Relaxed structures from a DFT study of these cases:
- a Ge dangling bond (backed by two Ge and one O) with P in place of the Ge near the interface of HfO2 on Ge(001)
- a Ge dangling bond (backed by two Ge and one O) near the interface of HfO2 on Ge(001)

They can include metastable forms and reference structures, such as a clean host or a free molecule. Learned potentials proposed many of the starting structures, and made any amorphous part.

A periodic cell (Ge87H3Hf37O86P, charge -2), relaxed in r2SCAN:
214
Lattice="11.3521 0 0 0 11.3521 0 -0.0988 -0.4446 27.7928" pbc="T T T"
P 0.25 8.191 0.43
Ge 8.524 0.383 0.53
Ge 0.419 2.48 0.501
Ge 8.272 5.631 0.529
Ge 5.899 8.02 0.516
Ge 2.611 11.318 0.628
Ge 5.121 3.259 0.702
Ge 3.328 5.054 0.703
Ge 10.027 7.127 1.681
Ge 7.113 9.933 1.659
Ge 4.181 1.35 1.938
Ge 1.179 9.705 1.863
Ge 10.051 1.461 2.026
Ge 1.485 4.131 1.982
Ge 7.003 4.153 2.009
Ge 4.227 6.955 1.962
Ge 11.263 5.584 3.211
Ge 8.533 8.489 3.158
Ge 5.666 11.226 3.219
Ge 2.792 8.472 3.271
Ge 8.531 2.809 3.381
Ge 5.681 5.631 3.442
Ge 11.332 11.234 3.382
Ge 2.798 2.688 3.455
Ge 1.39 6.974 4.642
Ge 7.095 1.284 4.678
Ge 7.142 7.098 4.724
Ge 4.26 9.838 4.718
Ge 9.878 9.828 4.738
Ge 1.39 1.278 4.84
Ge 4.247 4.155 4.787
Ge 9.945 4.222 4.793
Ge 8.481 -0.099 6.148
Ge 5.694 2.713 6.13
Ge 2.796 5.591 6.125
Ge -0.015 8.387 6.098
Ge 11.325 2.743 6.204
Ge 8.516 5.655 6.171
Ge 5.688 8.453 6.161
Ge 2.86 11.233 6.194
Ge 7.09 4.172 7.54
Ge 4.221 7.008 7.539
Ge 1.395 9.794 7.548
Ge 4.284 1.326 7.591
Ge 9.893 1.313 7.588
Ge 1.421 4.184 7.585
Ge 9.945 7.031 7.607
Ge 7.097 9.854 7.6
Ge 5.633 5.573 8.946
Ge -0.022 -0.134 8.964
Ge 5.688 -0.096 9.017
Ge 2.856 2.763 8.987
Ge 8.507 2.781 8.989
Ge 0.001 5.59 9.007
Ge 2.794 8.39 8.986
Ge 8.541 8.47 9.024
Ge 1.405 1.307 10.327
Ge 7.071 7.004 10.323
Ge 7.109 1.349 10.411
Ge 4.239 4.196 10.447
Ge 9.966 4.157 10.423
Ge 4.223 9.817 10.368
Ge 1.368 7.015 10.467
Ge 9.96 9.864 10.504
Ge 2.799 -0.098 11.744
Ge 8.531 5.656 11.738
Ge 5.629 8.37 11.747
Ge 0.032 2.665 11.814
Ge 5.68 2.745 11.823
Ge 8.578 0.018 11.877
Ge 2.74 5.558 11.874
Ge 0.009 8.442 11.977
Ge 7.282 4.08 13.125
Ge 7.051 9.898 13.061
Ge 4.156 1.346 13.165
Ge 4.196 6.964 13.226
Ge 1.323 4.126 13.304
Ge 9.896 6.979 13.348
Ge 1.483 9.919 13.341
Ge 10.041 1.333 13.422
Ge 5.893 5.622 14.295
Ge 5.513 -0.188 14.434
Ge 10.811 5.075 14.541
Ge 8.188 8.345 14.53
Ge 9.11 3.28 14.602
Ge 3.196 8.727 14.615
Ge 2.619 2.528 14.676
O 6.762 7.204 14.696
Ge 0.26 0.069 14.913
O 4.403 9.98 15.237
O 1.473 1.333 15.531
H 6.322 0.483 15.562
O 5.841 5.18 16.011
H 11.258 5.328 15.967
O 3.552 2.836 16.1
O 2.598 8.44 16.212
O 7.985 8.794 16.238
O 8.683 3 16.301
O 2.999 5.607 16.334
O 10.876 10.771 16.344
O 8.458 5.912 16.667
Hf 6.569 7.096 16.85
O 0.038 7.887 16.99
O 4.933 8.015 17.211
O 4.304 0.53 17.338
Hf 1.841 6.884 17.409
O 8.096 0.488 17.499
O 5.771 2.995 17.492
Hf 7.478 4.154 17.48
Hf 3.977 4.373 17.531
O 2.072 10.629 17.51
Hf 4.019 9.781 17.56
Hf 2.406 1.283 17.726
O 0.26 5.624 17.908
Hf 6.198 1.066 17.951
Hf 0.248 9.685 18.033
O 2.181 3.311 18.079
Hf 8.169 9.806 18.14
O 6.105 10.26 18.089
Hf 9.826 6.681 18.172
O 5.836 5.587 18.356
Hf 9.718 1.534 18.547
O 7.581 7.696 18.516
O 0.47 1.196 18.576
O 9.845 8.596 18.746
O 2.803 5.654 18.871
O 1.895 8.317 18.867
O 9.846 10.878 18.904
O 8.014 2.702 18.983
O 10.441 3.473 18.965
O 8.32 5.238 18.968
Hf 0.896 4.248 19.279
O 3.97 9.884 19.576
O 5.735 0.93 19.848
O 2.854 1.104 19.751
O 4.227 3.73 19.827
Hf 6.77 6.428 19.923
O 0.64 10.208 20.028
O 7.71 10.178 20.106
O 10.233 6.14 20.162
Hf 9.065 4.018 20.483
O 5.932 8.142 20.492
O 10.045 1.408 20.631
Hf 5.739 10.223 20.635
Hf 0.956 0.843 20.676
Hf 2.42 9.1 20.734
O 1.229 2.86 20.821
Hf 3.4 5.413 20.83
Hf 4.412 2.064 20.876
O 1.25 5.43 20.988
Hf 9.51 10.43 21.002
O 7.837 5.433 21.328
O 3.333 7.34 21.313
O 5.355 5.768 21.453
O 10.454 3.977 21.935
Hf 10.994 6.714 21.935
O 9.496 8.584 21.856
O 4.147 9.536 22.047
O 2.015 10.843 21.99
O 8.056 3.027 22.065
O 0.891 8.314 22.091
O 5.422 0.317 22.222
O 10.903 -0.132 22.354
O 8.351 0.168 22.363
O 5.337 3.146 22.426
Hf 5.14 7.753 22.391
O 3.211 1.742 22.47
O 3.058 4.363 22.502
Hf 1.035 3.888 22.629
O 6.713 9.251 22.649
Hf 9.626 1.881 22.832
Hf 6.735 4.511 22.751
Hf 3.65 -0.119 23.318
O 9.545 6.426 23.337
O 6.764 6.707 23.34
O 0.314 2.084 23.417
Hf 0.634 9.867 23.421
O 0.696 5.726 23.509
Hf 8.359 8.174 23.59
Hf 6.798 -0.154 23.77
Hf 3.898 3.179 23.964
O 4.635 7.516 24.326
O 2.445 9.869 24.308
O 9.489 3.361 24.446
O 10.362 9.008 24.353
O 6.49 1.713 24.641
O 1.914 3.679 24.643
O 5.019 10.432 24.623
O 9.033 0.961 24.7
O 7.342 4.541 24.711
O 4.895 4.757 24.694
O 7.94 9.831 24.828
O 3.127 1.377 24.912
O 0.279 -0.102 25.041
Hf 9.368 5.352 25.069
Hf 1.153 1.727 25.258
Hf 6.091 6.332 25.296
O 8.112 6.993 25.418
Hf 1.479 5.718 25.463
Hf 9.729 10.569 25.461
Hf 8 2.525 25.642
O 2.226 7.507 25.642
Hf 3.682 8.869 25.581
O 11.008 5.69 26.109
O -0.08 2.526 26.66
O 5.23 7.813 26.657
O 8.608 4.25 26.888
O 2.66 4.904 26.891
H 5.414 2.485 27.041
O 7.895 1.247 27.249
O 3.377 9.953 27.235
O 9.572 10.342 27.372
O 1.541 0.839 27.592
O 6.742 6.13 27.636

A periodic cell (Ge87H3Hf37O86P, charge -2), relaxed in r2SCAN:
214
Lattice="11.3521 0 0 0 11.3521 0 -0.0988 -0.4446 27.7928" pbc="T T T"
P 0.209 8.168 0.445
Ge 0.392 2.448 0.501
Ge 8.492 0.369 0.575
Ge 8.199 5.619 0.583
Ge 5.837 8.005 0.554
Ge 5.082 3.256 0.714
Ge 3.278 5.041 0.675
Ge 2.563 11.293 0.665
Ge 9.982 7.116 1.703
Ge 7.079 9.913 1.677
Ge 4.147 1.339 1.943
Ge 1.135 9.681 1.886
Ge 10.019 1.468 2.049
Ge 1.448 4.118 1.972
Ge 4.162 6.934 1.976
Ge 6.948 4.136 2.052
Ge 11.231 5.57 3.216
Ge 8.498 8.48 3.18
Ge 5.636 11.221 3.227
Ge 2.749 8.46 3.295
Ge 8.498 2.805 3.409
Ge 11.3 11.23 3.395
Ge 2.769 2.687 3.455
Ge 5.628 5.628 3.465
Ge 7.065 1.273 4.693
Ge 1.355 6.958 4.657
Ge 7.108 7.09 4.738
Ge 4.234 9.831 4.726
Ge 1.37 1.276 4.845
Ge 4.21 4.143 4.804
Ge 9.921 4.218 4.809
Ge 9.85 9.823 4.751
Ge 5.672 2.711 6.141
Ge 2.768 5.582 6.139
Ge 11.314 8.383 6.107
Ge 11.309 2.741 6.213
Ge 8.496 5.656 6.184
Ge 5.667 8.454 6.173
Ge 2.845 11.235 6.2
Ge 8.458 11.249 6.16
Ge 7.072 4.171 7.547
Ge 4.205 6.999 7.538
Ge 1.382 9.793 7.547
Ge 4.272 1.325 7.606
Ge 9.876 1.311 7.59
Ge 1.398 4.184 7.604
Ge 9.928 7.032 7.622
Ge 7.084 9.853 7.614
Ge 5.689 -0.089 9.031
Ge 11.319 -0.132 8.96
Ge 2.846 2.769 8.997
Ge 8.5 2.785 8.988
Ge -0.013 5.597 9.028
Ge 5.625 5.579 8.952
Ge 2.786 8.385 8.977
Ge 8.534 8.475 9.039
Ge 1.392 1.308 10.321
Ge 7.07 7.005 10.332
Ge 7.123 1.359 10.425
Ge 9.949 4.157 10.434
Ge 4.225 9.801 10.35
Ge 4.238 4.201 10.452
Ge 1.373 7.027 10.477
Ge 9.966 9.871 10.513
Ge 2.8 -0.113 11.701
Ge 0.032 2.676 11.812
Ge 5.684 2.752 11.825
Ge 8.517 5.655 11.757
Ge 5.636 8.379 11.751
Ge 8.607 0.033 11.895
Ge 2.748 5.572 11.881
Ge 0.02 8.46 11.992
Ge 4.146 1.325 13.103
Ge 7.06 9.92 13.057
Ge 7.259 4.092 13.157
Ge 4.204 6.982 13.235
Ge 1.33 4.132 13.292
Ge 9.903 6.989 13.346
Ge 1.504 9.959 13.344
Ge 10.074 1.356 13.457
Ge 5.885 5.651 14.337
Ge 5.532 -0.143 14.414
Ge 10.824 5.083 14.533
Ge 8.203 8.369 14.517
Ge 2.694 2.565 14.614
Ge 9.112 3.302 14.605
Ge 3.22 8.762 14.604
O 6.795 7.216 14.726
Ge 0.371 0.152 14.95
O 4.449 10.005 15.241
H 6.312 0.592 15.517
O 1.602 1.398 15.58
O 3.906 3.074 15.721
H 11.272 5.317 15.963
O 5.879 5.259 16.068
O 3.089 5.608 16.172
O 2.683 8.42 16.21
O 8.037 8.815 16.23
O 8.709 3.046 16.305
O 11.04 10.76 16.37
O 8.522 5.941 16.709
Hf 6.687 7.137 16.89
O 0.187 7.765 16.903
Hf 4.139 4.36 17.333
O 5.007 7.985 17.299
O 4.364 0.677 17.427
Hf 1.99 6.778 17.351
O 2.233 10.612 17.401
O 8.253 0.532 17.546
O 5.892 3.027 17.453
Hf 7.593 4.208 17.55
Hf 4.191 9.793 17.519
O 2.356 3.236 17.847
O 6.199 10.356 17.762
Hf 2.454 1.195 17.882
O 0.375 5.578 17.941
Hf 0.528 9.544 17.894
Hf 6.288 1.125 18.006
Hf 9.967 6.785 18.122
Hf 8.254 9.89 18.118
O 6.034 5.595 18.413
O 9.968 8.834 18.398
O 0.463 1.253 18.635
O 7.723 7.748 18.561
Hf 9.728 1.552 18.681
O 3.02 5.577 18.723
O 2.034 8.237 18.807
O 10.472 3.511 18.942
O 7.997 2.701 19.026
O 8.524 5.255 19.049
Hf 1.021 4.074 19.136
O 9.753 -0.306 19.42
O 4.073 9.861 19.566
O 4.286 3.625 19.826
O 0.905 10.225 19.826
O 5.764 0.861 19.895
O 2.845 1.045 19.86
Hf 6.932 6.472 19.971
O 7.555 10.091 20.034
O 10.374 6.694 20.057
Hf 9.133 3.943 20.543
O 5.964 8.116 20.578
Hf 0.829 0.773 20.714
Hf 3.484 5.356 20.715
Hf 2.438 9.067 20.692
O 9.985 1.849 20.824
O 1.199 2.791 20.795
O 1.399 5.308 20.765
Hf 5.685 10.203 20.786
Hf 4.43 2.015 20.925
Hf 9.169 10.307 21.219
O 3.351 7.282 21.269
O 7.93 5.432 21.389
O 5.421 5.733 21.446
O 10.547 4.525 21.825
O 9.333 8.456 21.945
Hf 10.88 6.71 21.951
O 0.846 8.34 22.035
O 1.939 10.849 22.035
O 4.074 9.492 22.093
O 10.798 -0.196 22.194
O 8.105 3.077 22.185
O 5.356 0.291 22.326
O 8.184 0.194 22.43
O 3.11 4.34 22.439
Hf 5.082 7.682 22.402
O 3.2 1.733 22.509
O 5.371 3.116 22.47
Hf 1.075 3.965 22.501
O 6.675 9.264 22.725
Hf 6.73 4.535 22.765
Hf 9.521 1.817 22.918
O 0.205 2.173 23.302
Hf 3.553 -0.124 23.371
O 0.848 5.825 23.42
O 6.71 6.68 23.404
Hf 0.585 9.842 23.379
O 9.529 6.417 23.49
Hf 8.279 8.101 23.739
Hf 6.686 -0.188 23.937
Hf 3.877 3.161 23.963
O 4.583 7.509 24.354
O 10.306 9.021 24.355
O 2.346 9.845 24.35
O 9.422 3.289 24.521
O 1.871 3.681 24.552
O 6.332 1.699 24.744
O 4.802 4.758 24.744
O 4.924 10.417 24.697
O 8.838 0.89 24.752
O 7.261 4.501 24.753
O 0.149 -0.019 24.912
O 3.018 1.362 24.926
O 7.872 9.782 24.943
Hf 1.054 1.796 25.165
Hf 9.298 5.292 25.157
Hf 1.475 5.708 25.402
Hf 5.995 6.294 25.357
O 8.036 6.94 25.517
Hf 9.683 10.555 25.497
Hf 3.61 8.847 25.625
Hf 7.876 2.505 25.707
O 2.172 7.496 25.712
O 11.01 5.616 26.054
O -0.094 2.509 26.656
O 5.161 7.79 26.693
O 2.631 4.849 26.847
O 8.539 4.215 26.948
H 5.403 2.501 27.055
O 7.821 1.228 27.305
O 3.339 9.93 27.276
O 9.58 10.371 27.411
O 1.464 0.771 27.619
O 6.655 6.092 27.679

A periodic cell (Ge87H3Hf37O86P, charge -1, net moment 1 μB), relaxed in r2SCAN:
214
Lattice="11.3521 0 0 0 11.3521 0 -0.0988 -0.4446 27.7928" pbc="T T T"
Ge 8.575 0.358 0.536
Ge 0.431 2.491 0.517
Ge 8.205 5.539 0.52
Ge 5.915 8 0.508
Ge 2.55 11.263 0.625
Ge 5.083 3.19 0.674
Ge 3.348 5.025 0.784
Ge 9.96 6.981 1.601
Ge 7.134 9.917 1.634
Ge 1.054 9.574 1.681
Ge 4.149 1.292 1.909
Ge 10.089 1.439 2.041
Ge 1.522 4.072 2.041
Ge 6.957 4.067 1.977
Ge 4.269 6.939 1.987
Ge 8.593 8.485 3.101
Ge 11.315 5.577 3.192
Ge 2.753 8.484 3.176
Ge 5.673 11.209 3.191
Ge 0.074 11.188 3.321
Ge 8.534 2.784 3.357
Ge 5.718 5.595 3.438
Ge 2.841 2.635 3.487
Ge 1.421 6.988 4.626
Ge 7.101 1.263 4.663
Ge 9.94 4.229 4.747
Ge 7.188 7.086 4.68
Ge 4.24 9.819 4.657
Ge 9.934 9.832 4.694
Ge 1.395 1.252 4.839
Ge 4.275 4.136 4.792
Ge 5.718 2.696 6.131
Ge 2.815 5.582 6.107
Ge 0.003 8.383 6.082
Ge 5.696 8.441 6.098
Ge 8.502 11.229 6.114
Ge -0.015 2.753 6.167
Ge 8.539 5.657 6.156
Ge 2.874 11.213 6.179
Ge 7.115 4.165 7.528
Ge 4.247 7.001 7.514
Ge 1.415 9.782 7.54
Ge 4.298 1.308 7.581
Ge 9.904 1.313 7.555
Ge 1.434 4.179 7.567
Ge 9.967 7.028 7.594
Ge 7.103 9.84 7.562
Ge -0.007 -0.132 8.941
Ge 5.653 5.566 8.93
Ge 5.707 -0.109 9
Ge 2.869 2.753 8.972
Ge 8.527 2.772 8.977
Ge 0.022 5.587 8.994
Ge 2.82 8.382 8.975
Ge 8.546 8.463 9
Ge 1.419 1.3 10.321
Ge 7.083 6.999 10.315
Ge 7.122 1.343 10.397
Ge 4.254 4.19 10.432
Ge 9.988 4.153 10.41
Ge 4.241 9.815 10.364
Ge 1.389 7.009 10.457
Ge 9.966 9.865 10.479
Ge 2.816 -0.098 11.748
Ge 8.552 5.653 11.726
Ge 5.64 8.364 11.748
Ge 0.047 2.661 11.807
Ge 5.695 2.741 11.813
Ge 8.587 0.015 11.867
Ge 2.76 5.554 11.87
Ge 0.021 8.443 11.956
Ge 7.307 4.074 13.113
Ge 7.061 9.896 13.057
Ge 4.173 1.353 13.174
Ge 4.207 6.96 13.236
Ge 1.338 4.122 13.299
Ge 9.911 6.982 13.338
Ge 1.494 9.905 13.334
Ge 10.051 1.33 13.413
Ge 5.926 5.621 14.284
Ge 5.516 -0.199 14.434
Ge 10.83 5.08 14.535
Ge 8.206 8.355 14.531
Ge 9.131 3.278 14.605
Ge 3.189 8.715 14.64
Ge 2.624 2.527 14.693
O 6.777 7.214 14.688
Ge 0.266 0.059 14.894
O 4.382 9.991 15.243
O 1.475 1.321 15.528
H 6.32 0.458 15.574
O 5.89 5.178 16.003
H 11.278 5.338 15.96
O 3.474 2.83 16.182
O 2.582 8.446 16.245
O 7.984 8.805 16.244
O 8.703 3.006 16.317
O 10.883 10.773 16.332
O 3.008 5.627 16.424
O 8.464 5.931 16.669
Hf 6.564 7.106 16.834
O 0.001 7.901 17.017
O 4.953 8.062 17.191
O 4.301 0.537 17.341
O 8.063 0.491 17.48
O 5.749 3.02 17.518
Hf 7.469 4.174 17.452
Hf 1.807 6.899 17.455
Hf 3.938 4.372 17.615
Hf 4.005 9.806 17.564
O 2.062 10.645 17.553
Hf 2.394 1.316 17.705
O 0.233 5.638 17.941
Hf 6.187 1.092 17.959
Hf 0.224 9.706 18.041
Hf 8.15 9.812 18.143
O 2.139 3.331 18.168
Hf 9.802 6.705 18.182
O 6.089 10.273 18.187
O 5.797 5.609 18.355
Hf 9.707 1.547 18.502
O 7.58 7.694 18.514
O 0.472 1.194 18.576
O 9.831 8.608 18.814
O 9.839 10.891 18.829
O 1.837 8.331 18.91
O 8.006 2.695 18.976
O 10.442 3.465 18.985
O 8.305 5.232 18.959
O 2.729 5.669 18.965
Hf 0.86 4.302 19.359
O 3.939 9.882 19.581
O 2.856 1.13 19.753
O 5.734 0.964 19.858
O 4.208 3.766 19.879
Hf 6.744 6.432 19.909
O 0.538 10.212 20.084
O 7.743 10.195 20.123
O 10.223 6.125 20.187
Hf 9.031 3.986 20.473
O 5.933 8.156 20.486
Hf 0.97 0.875 20.644
O 10.044 1.368 20.597
Hf 5.745 10.236 20.593
Hf 2.404 9.106 20.754
Hf 4.407 2.077 20.893
O 1.239 2.886 20.88
Hf 3.374 5.426 20.909
Hf 9.578 10.431 20.948
O 1.2 5.465 21.136
O 7.812 5.415 21.302
O 3.324 7.362 21.337
O 5.339 5.79 21.471
O 10.432 3.87 21.925
Hf 10.94 6.751 21.943
O 9.531 8.59 21.861
O 4.155 9.56 22.041
O 2.01 10.858 21.982
O 8.036 3.013 22.076
O 0.897 8.301 22.147
O 5.421 0.341 22.216
O 10.896 -0.088 22.384
O 8.371 0.166 22.365
O 5.309 3.191 22.449
Hf 5.149 7.779 22.391
O 3.213 1.768 22.493
O 3.009 4.432 22.618
O 6.721 9.268 22.648
Hf 0.993 3.882 22.712
Hf 6.748 4.521 22.745
Hf 9.662 1.866 22.807
Hf 3.652 -0.106 23.303
O 9.442 6.424 23.274
O 6.767 6.731 23.337
Hf 0.632 9.897 23.428
O 0.336 2.088 23.496
Hf 8.344 8.213 23.576
Hf 6.824 -0.123 23.73
O 0.404 5.613 23.74
Hf 3.906 3.191 24.005
O 4.649 7.517 24.325
O 2.45 9.876 24.303
O 9.54 3.408 24.449
O 10.362 9.015 24.363
O 6.549 1.73 24.635
O 5.017 10.431 24.618
O 9.109 0.992 24.697
O 1.946 3.7 24.737
O 7.414 4.599 24.682
O 4.923 4.742 24.796
O 7.939 9.868 24.832
O 3.155 1.386 24.93
Hf 9.393 5.374 25.003
O 0.296 -0.113 25.082
Hf 1.186 1.705 25.327
Hf 6.112 6.348 25.3
O 8.158 7.009 25.409
Hf 1.528 5.721 25.522
Hf 9.733 10.576 25.476
Hf 8.068 2.52 25.639
O 2.278 7.463 25.577
Hf 3.746 8.925 25.557
O 10.987 6.087 26.39
O -0.033 2.619 26.686
O 5.252 7.832 26.651
O 8.674 4.265 26.853
H 5.383 2.455 27.009
O 2.506 5.001 27.057
O 7.982 1.215 27.216
O 3.36 9.952 27.21
O 9.63 10.294 27.392
P 10.947 7.422 27.475
O 1.534 0.847 27.572
O 6.735 6.101 27.593

A periodic cell (Ge87H3Hf37O86P, charge -1, net moment 1 μB), relaxed in r2SCAN:
214
Lattice="11.3521 0 0 0 11.3521 0 -0.0988 -0.4446 27.7928" pbc="T T T"
P 0.088 8.353 0.444
Ge 8.57 0.328 0.527
Ge 0.421 2.468 0.506
Ge 8.257 5.604 0.531
Ge 5.907 8.021 0.512
Ge 2.644 11.33 0.629
Ge 5.126 3.247 0.683
Ge 3.333 5.041 0.702
Ge 9.975 7.078 1.746
Ge 7.122 9.92 1.661
Ge 4.198 1.356 1.947
Ge 1.23 9.752 1.924
Ge 10.062 1.444 2.026
Ge 1.503 4.103 1.988
Ge 6.995 4.133 2.011
Ge 4.252 6.936 1.96
Ge 11.317 5.576 3.23
Ge 8.519 8.497 3.196
Ge 5.681 11.227 3.216
Ge 2.804 8.422 3.287
Ge 8.531 2.791 3.371
Ge 11.328 11.243 3.422
Ge 2.814 2.68 3.471
Ge 5.686 5.615 3.45
Ge 7.098 1.281 4.69
Ge 1.396 6.972 4.686
Ge 7.131 7.089 4.734
Ge 4.253 9.851 4.701
Ge 4.254 4.15 4.804
Ge 9.929 4.228 4.771
Ge 9.883 9.823 4.763
Ge 1.401 1.286 4.856
Ge 5.701 2.711 6.144
Ge 2.809 5.582 6.149
Ge -0.014 8.389 6.125
Ge 8.481 -0.097 6.163
Ge 11.326 2.761 6.195
Ge 8.518 5.658 6.175
Ge 5.672 8.454 6.154
Ge 2.86 11.231 6.204
Ge 7.096 4.172 7.549
Ge 4.289 1.324 7.6
Ge 9.894 1.327 7.589
Ge 1.42 4.184 7.597
Ge 4.225 7.011 7.552
Ge 9.944 7.027 7.62
Ge 1.401 9.797 7.563
Ge 7.087 9.856 7.6
Ge -0.019 -0.122 8.965
Ge 5.689 -0.096 9.028
Ge 2.857 2.76 8.994
Ge 8.51 2.785 9
Ge 0.003 5.591 9.019
Ge 5.641 5.575 8.953
Ge 2.798 8.392 9.001
Ge 8.533 8.47 9.024
Ge 1.408 1.309 10.338
Ge 7.073 7.006 10.334
Ge 7.112 1.352 10.417
Ge 4.241 4.198 10.449
Ge 9.969 4.159 10.434
Ge 4.226 9.819 10.38
Ge 1.37 7.018 10.477
Ge 9.956 9.871 10.499
Ge 8.536 5.661 11.747
Ge 2.802 -0.095 11.754
Ge 0.036 2.669 11.821
Ge 5.682 2.748 11.826
Ge 5.63 8.372 11.758
Ge 8.579 0.021 11.883
Ge 2.743 5.56 11.881
Ge 0.006 8.449 11.979
Ge 7.285 4.083 13.127
Ge 7.052 9.901 13.066
Ge 4.159 1.353 13.171
Ge 4.196 6.966 13.236
Ge 1.325 4.131 13.311
Ge 1.483 9.92 13.345
Ge 10.044 1.336 13.425
Ge 9.898 6.986 13.357
Ge 5.897 5.625 14.298
Ge 5.513 -0.184 14.437
Ge 10.813 5.081 14.549
Ge 8.189 8.352 14.538
Ge 9.113 3.283 14.603
Ge 3.192 8.729 14.624
Ge 2.621 2.534 14.683
O 6.763 7.21 14.695
Ge 0.264 0.074 14.915
O 4.394 9.989 15.236
O 1.476 1.336 15.531
H 6.325 0.479 15.566
O 5.845 5.182 16.011
H 11.262 5.328 15.977
O 3.548 2.842 16.11
O 2.59 8.449 16.221
O 7.983 8.803 16.243
O 8.686 3.002 16.302
O 2.998 5.62 16.345
O 10.877 10.78 16.345
O 8.458 5.919 16.664
Hf 6.567 7.101 16.851
O 0.023 7.897 17
O 4.94 8.038 17.198
O 4.308 0.533 17.338
Hf 1.831 6.892 17.418
O 8.085 0.489 17.496
O 5.768 3.007 17.499
Hf 7.477 4.161 17.474
Hf 3.973 4.384 17.541
O 2.069 10.636 17.524
Hf 4.014 9.794 17.564
Hf 2.408 1.293 17.731
O 0.254 5.63 17.907
Hf 6.198 1.081 17.96
Hf 0.241 9.695 18.041
O 2.18 3.32 18.091
Hf 8.164 9.81 18.15
O 6.099 10.267 18.146
Hf 9.821 6.693 18.176
O 5.828 5.6 18.355
Hf 9.718 1.539 18.536
O 7.583 7.699 18.517
O 0.476 1.198 18.581
O 9.843 8.602 18.779
O 2.795 5.664 18.882
O 1.874 8.323 18.88
O 9.846 10.884 18.883
O 8.016 2.703 18.978
O 10.444 3.473 18.965
O 8.315 5.242 18.964
Hf 0.893 4.262 19.287
O 3.955 9.887 19.577
O 2.86 1.114 19.756
O 4.228 3.742 19.842
O 5.738 0.95 19.856
Hf 6.767 6.432 19.923
O 0.609 10.213 20.049
O 7.725 10.182 20.121
O 10.233 6.132 20.163
Hf 9.065 4.021 20.474
O 5.936 8.15 20.494
O 10.054 1.397 20.624
Hf 5.738 10.23 20.61
Hf 0.964 0.855 20.675
Hf 2.415 9.101 20.741
O 1.237 2.872 20.826
Hf 3.398 5.421 20.84
Hf 4.415 2.076 20.889
O 1.246 5.441 21.002
Hf 9.539 10.42 20.989
O 7.843 5.439 21.325
O 3.336 7.349 21.318
O 5.358 5.774 21.457
O 10.451 3.963 21.93
Hf 10.979 6.731 21.933
O 9.512 8.578 21.869
O 4.155 9.544 22.045
O 2.016 10.846 21.993
O 8.056 3.024 22.057
O 0.895 8.316 22.104
O 5.427 0.32 22.22
O 10.902 -0.125 22.367
O 8.363 0.161 22.367
Hf 5.146 7.76 22.393
O 3.214 1.747 22.479
O 5.335 3.16 22.454
O 3.053 4.383 22.524
Hf 1.027 3.9 22.631
Hf 6.755 4.509 22.747
O 6.724 9.239 22.669
Hf 9.637 1.874 22.813
Hf 3.656 -0.118 23.313
O 9.533 6.428 23.339
O 0.325 2.083 23.41
O 6.759 6.702 23.351
Hf 0.637 9.874 23.424
O 0.668 5.734 23.519
Hf 8.359 8.18 23.603
Hf 6.805 -0.16 23.756
Hf 3.886 3.193 23.978
O 4.62 7.506 24.328
O 2.451 9.869 24.309
O 9.506 3.379 24.443
O 10.364 9.017 24.369
O 6.535 1.696 24.65
O 5.017 10.432 24.625
O 9.092 0.975 24.693
O 1.9 3.693 24.657
O 7.345 4.541 24.713
O 4.871 4.747 24.775
O 7.949 9.845 24.844
O 3.121 1.391 24.923
O 0.294 -0.106 25.058
Hf 9.374 5.363 25.069
Hf 1.148 1.734 25.246
Hf 6.085 6.324 25.294
O 8.114 6.994 25.431
Hf 1.465 5.735 25.456
Hf 9.738 10.575 25.471
Hf 8.042 2.511 25.635
Hf 3.687 8.872 25.575
O 2.215 7.521 25.681
O 11.004 5.733 26.137
O -0.084 2.515 26.672
O 5.239 7.812 26.659
O 8.621 4.238 26.899
O 2.592 4.938 26.934
H 5.429 2.454 27.032
O 7.97 1.179 27.222
O 3.396 9.94 27.254
O 9.626 10.255 27.395
O 1.544 0.828 27.613
O 6.749 6.127 27.652
